Relaxed structures from a DFT study of interstitial H in GaN (P63mc)

They can include metastable forms and reference structures, such as a clean host or a free molecule. Learned potentials proposed many of the starting structures, and made any amorphous part.

A periodic cell (Ga78HN78, charge -1), relaxed in r2SCAN:
157
Lattice="11.1433 -2.7573 5.1844 -1.5919 -8.2718 10.3687 6.3676 -5.5145 -10.3687" pbc="T T T"
N 7.955 -6.44 -8.413
Ga 6.368 -7.353 -7.777
N 9.554 -7.352 -5.828
N 6.372 -7.349 -5.826
N 12.738 -7.345 -5.828
N 4.776 -4.592 -5.82
Ga 6.354 -9.189 -5.197
Ga 4.783 -6.433 -5.182
Ga 7.964 -6.441 -5.172
Ga 11.142 -6.436 -5.178
N 6.353 -9.182 -3.256
N 9.553 -9.194 -3.252
N 12.751 -9.18 -3.256
N 15.92 -9.191 -3.231
N 4.773 -6.431 -3.229
N 7.964 -6.444 -3.22
N 11.138 -6.44 -3.223
N 3.181 -3.679 -3.229
N 6.369 -3.682 -3.224
Ga 4.779 -10.108 -2.593
Ga 7.948 -10.102 -2.621
Ga 11.157 -10.103 -2.62
Ga 14.326 -10.107 -2.591
Ga 6.365 -7.355 -2.591
Ga 9.552 -7.375 -2.565
Ga 12.734 -7.353 -2.59
Ga 15.916 -7.352 -2.59
Ga 4.773 -4.595 -2.589
Ga 7.961 -4.604 -2.586
N 7.886 -10.066 -0.71
N 11.22 -10.068 -0.708
N 6.406 -12.844 -0.621
N 4.759 -10.108 -0.639
N 14.347 -10.107 -0.639
N 3.179 -7.352 -0.637
N 9.554 -7.397 -0.617
N 6.356 -7.338 -0.639
N 12.745 -7.337 -0.638
N 4.772 -4.593 -0.636
N 7.966 -4.611 -0.634
N 11.141 -4.602 -0.633
N 3.176 -1.854 -0.641
Ga 4.802 -11.948 0.001
Ga 8.069 -11.885 0.034
Ga 11.035 -11.887 0.034
Ga 14.301 -11.948 0.001
Ga 9.553 -9.318 0.036
Ga 3.181 -9.192 0.006
Ga 6.35 -9.181 -0.015
Ga 12.754 -9.18 -0.012
Ga 7.974 -6.459 0.001
Ga 11.131 -6.453 0.004
Ga 4.771 -6.43 -0.001
Ga 14.328 -6.427 0.002
Ga 3.177 -3.68 -0.001
Ga 6.375 -3.688 0
Ga 9.55 -3.677 0.001
Ga 1.606 -0.895 0
H 9.551 -11.028 0.659
N 9.551 -14.703 1.946
N 6.37 -9.192 1.947
N 12.731 -9.193 1.95
N 4.767 -11.95 1.958
N 7.917 -11.971 2.012
N 11.182 -11.973 2.012
N 14.333 -11.949 1.956
N 3.185 -9.191 1.959
N 9.551 -9.141 2.013
N 1.589 -6.435 1.954
N 4.775 -6.433 1.952
N 7.956 -6.424 1.956
N 11.147 -6.422 1.96
N 3.181 -3.677 1.952
N 6.367 -3.673 1.953
N 9.556 -3.677 1.955
Ga 6.349 -12.879 2.613
Ga 9.549 -12.857 2.597
Ga 12.753 -12.878 2.61
Ga 4.783 -10.112 2.59
Ga 7.968 -10.114 2.597
Ga 11.132 -10.116 2.596
Ga 14.322 -10.111 2.59
Ga 3.184 -7.352 2.589
Ga 6.372 -7.356 2.587
Ga 12.73 -7.356 2.591
Ga 9.551 -7.328 2.612
Ga 1.589 -4.595 2.59
Ga 4.776 -4.594 2.587
Ga 7.96 -4.591 2.59
Ga 11.153 -4.588 2.595
Ga 3.186 -1.833 2.587
Ga 6.368 -1.83 2.587
N 14.338 -15.623 4.549
N 1.59 -10.106 4.542
N 4.782 -10.112 4.543
N 3.184 -7.353 4.538
N 6.37 -7.352 4.54
N 12.729 -7.357 4.547
N 1.586 -4.594 4.539
N 4.779 -4.592 4.536
N 7.965 -4.592 4.542
N 11.153 -4.586 4.55
N 6.358 -12.876 4.569
N 9.547 -12.871 4.559
N 12.74 -12.873 4.566
N 7.955 -10.108 4.559
N 11.14 -10.11 4.557
N 9.55 -7.336 4.568
Ga 12.743 -14.709 5.189
Ga 11.141 -11.952 5.183
Ga 4.774 -11.948 5.193
Ga 7.955 -11.949 5.187
Ga 3.186 -9.196 5.172
Ga 6.367 -9.187 5.192
Ga 9.548 -9.185 5.183
Ga 12.729 -9.194 5.185
Ga 1.588 -6.435 5.175
Ga 4.777 -6.433 5.175
Ga 7.953 -6.428 5.194
Ga 11.145 -6.424 5.19
Ga 3.183 -3.676 5.175
Ga 6.374 -3.669 5.171
Ga 9.558 -3.674 5.185
N 12.733 -14.706 7.141
N 11.139 -11.951 7.14
N 7.957 -11.949 7.145
N 3.185 -9.212 7.113
N 6.363 -9.185 7.146
N 9.546 -9.191 7.14
N 1.595 -6.433 7.116
N 4.774 -6.433 7.117
N 7.947 -6.432 7.146
N 11.138 -6.435 7.143
Ga 3.184 -7.368 7.748
Ga 9.548 -12.872 7.782
Ga 12.733 -12.867 7.775
Ga 1.593 -10.11 7.776
Ga 4.775 -10.112 7.779
Ga 7.954 -10.108 7.782
Ga 11.137 -10.111 7.774
Ga 9.54 -7.353 7.777
Ga 0.019 -7.341 7.799
Ga 6.348 -7.343 7.803
N 4.786 -10.131 9.731
N 7.954 -10.107 9.736
N 11.138 -10.111 9.725
N 3.185 -7.44 9.66
N 9.537 -7.354 9.728
N 6.33 -7.333 9.751
Ga 11.14 -11.948 10.372
Ga 3.185 -9.214 10.353
Ga 6.358 -9.172 10.371
Ga 9.549 -9.19 10.373
N 11.149 -11.938 12.325
N 6.378 -9.199 12.327
N 9.56 -9.192 12.327
Ga 7.968 -10.111 12.964
